Relaxed surfaces of OsMoMn4Zn2C (Pmmm)

Miller indices refer to the conventional cell with roughly a = 3.8 Å, b = 3.9 Å, c = 7.5 Å. A slab's termination, or an adsorbate's site, needn't be the most stable one. Unless it was free, the lattice is the bulk crystal's, which may come from another functional.

A (001) slab (2 C, 8 Mn, 2 Mo, 2 Os and 4 Zn atoms, net moment 25.8 μB), relaxed in r2SCAN with the first 9 atoms held:
18
Lattice="3.8865 0 0 0 3.9694 0 0 0 27.9048" pbc="T T F"
Mo 1.943 0 11.1
Os 0 1.985 11.1
Mn 0 0 12.877
Zn 1.943 1.985 12.996
C 0 0 14.909
Mn 1.943 0 14.909
Mn 0 1.985 14.909
Zn 1.943 1.985 16.822
Mn 0 0 16.941
C 0 0 7.216
Mn 1.943 0 7.348
Mn 0 1.985 7.317
Zn 1.943 1.985 9.195
Mn 0 0 9.335
Mo 1.943 0 18.713
Os 0 1.985 18.698
Mn 0 0 20.468
Zn 1.943 1.985 20.483

A (100) slab (3 C, 12 Mn, 3 Mo, 3 Os and 6 Zn atoms, net moment 37.5 μB), relaxed in r2SCAN with the first 9 atoms held:
27
Lattice="3.9694 0 0 0 7.619 0 0 0 24.2962" pbc="T T F"
C 0 0 11.176
Mn 1.985 0 11.176
Mn 0 2.032 11.176
Os 1.985 3.81 11.176
Mn 0 5.587 11.176
Mn 0 0 13.12
Zn 1.985 1.913 13.12
Mo 0 3.81 13.12
Zn 1.985 5.706 13.12
C 0 0 7.111
Mn 1.985 0 7.176
Mn 0 2.058 7.162
Mn 0 5.561 7.162
Os 1.985 3.81 7.592
Mn 0 0 9.181
Mo 0 3.81 9.22
Zn 1.985 1.835 9.276
Zn 1.985 5.784 9.276
Mn 1.985 0 15.018
C 0 0 15.077
Mn 0 2.007 15.06
Os 1.985 3.81 15.108
Mn 0 5.612 15.06
Mo 0 3.81 16.79
Zn 1.985 1.853 16.9
Zn 1.985 5.766 16.9
Mn 0 0 17.092

A (010) slab (3 C, 12 Mn, 3 Mo, 3 Os and 6 Zn atoms, net moment 37.7 μB), relaxed in r2SCAN with the first 9 atoms held:
27
Lattice="3.8865 0 0 0 7.619 0 0 0 24.5036" pbc="T T F"
C 0 0 11.259
Mn 1.943 0 11.259
Mn 0 2.032 11.259
Mo 1.943 3.81 11.259
Mn 0 5.587 11.259
Mn 0 0 13.244
Zn 1.943 1.913 13.244
Os 0 3.81 13.244
Zn 1.943 5.706 13.244
C 0 0 7.142
Mn 1.943 0 7.207
Mn 0 2.015 7.316
Mn 0 5.604 7.316
Mo 1.943 3.81 7.428
Mn 0 0 9.254
Zn 1.943 1.873 9.306
Os 0 3.81 9.267
Zn 1.943 5.746 9.306
Mn 1.943 0 15.24
Mn 0 1.993 15.193
Mn 0 5.626 15.193
C 0 0 15.252
Mo 1.943 3.81 15.271
Os 0 3.81 16.953
Zn 1.943 1.935 17.188
Zn 1.943 5.684 17.188
Mn 0 0 17.296

A (112) slab (10 C, 40 Mn, 10 Mo, 10 Os and 20 Zn atoms, net moment 129.7 μB), relaxed in r2SCAN:
90
Lattice="5.5553 0 0 -0.2346 18.857 0 0 0 25.8003" pbc="T T F"
C 0.044 0.061 7.416
Mn 1.182 17.92 8.221
Mn 2.76 5.953 8.341
Mn 1.289 8.538 8.266
Mn 4.164 8.536 8.272
Mn 2.629 15.353 8.326
Mn 4.02 17.952 8.27
Zn 2.823 1.449 8.385
Mn 0.048 1.565 8.414
Zn -0.063 6.09 8.374
Mn -0.105 10.906 8.421
Zn 2.695 10.877 8.357
Zn -0.193 15.517 8.369
Mo 1.315 3.718 8.624
Os 4.212 3.735 8.635
Mo 1.148 13.136 8.625
Os 4.09 13.164 8.63
C 2.742 7.734 9.399
C 2.609 17.129 9.38
Mn 1.377 6.958 10.61
Mn 4.137 6.955 10.629
Zn -0.043 9.299 10.622
Mn 1.245 16.394 10.598
Mn 4.025 16.389 10.604
Zn -0.169 18.739 10.634
Os 1.422 2.212 10.693
Mo 4.222 2.252 10.667
Mn 0.034 4.508 10.683
Zn 2.782 4.592 10.747
Mn 2.739 9.375 10.688
Os 1.318 11.633 10.683
Mo 4.112 11.667 10.658
Mn -0.089 13.936 10.689
Zn 2.659 14.016 10.74
Mn 2.615 18.799 10.668
C 0.009 6.176 11.778
C -0.114 15.609 11.772
Mn 2.719 12.303 12.847
Mo 1.477 0.625 12.9
Os 4.254 0.625 12.9
Mn 2.835 2.873 12.856
Zn 0.056 2.975 12.947
Mn 1.423 5.339 12.902
Mn 4.197 5.335 12.903
Zn 2.78 7.702 12.865
Mo 1.359 10.053 12.9
Os 4.137 10.053 12.9
Zn -0.061 12.404 12.935
Mn 1.296 14.767 12.898
Mn 4.077 14.771 12.898
Zn 2.663 17.131 12.853
Mn -0.116 17.234 12.944
Mn 0 7.803 12.953
C 2.833 4.497 14.028
C 2.71 13.93 14.023
Mn 0.104 1.308 15.132
Zn 0.06 6.09 15.061
Mn 2.808 6.17 15.112
Mo 4.162 8.44 15.143
Os 1.401 8.473 15.117
Mn -0.02 10.731 15.113
Zn -0.063 15.515 15.053
Mn 2.685 15.598 15.117
Os 1.297 17.894 15.107
Mo 4.052 17.855 15.134
Zn 2.888 1.367 15.166
Mn 1.474 3.712 15.202
Mn 4.25 3.718 15.196
Zn 2.762 10.808 15.178
Mn 1.342 13.148 15.19
Mn 4.138 13.151 15.171
C 0.11 2.977 16.421
C -0.023 12.372 16.401
Os 4.184 6.942 17.17
Mo 1.571 6.97 17.175
Mo 1.404 16.388 17.177
Os 4.063 16.371 17.165
Zn 2.912 4.589 17.432
Zn 0.024 9.229 17.443
Mn 2.824 9.201 17.379
Zn 2.782 14.016 17.426
Mn 2.671 18.541 17.386
Zn -0.104 18.657 17.415
Mn 4.254 2.155 17.531
Mn 0.09 4.754 17.475
Mn 1.43 11.569 17.534
Mn 4.11 11.57 17.528
Mn -0.041 14.154 17.459
Mn 1.537 2.186 17.579
C 2.909 1.188 18.385
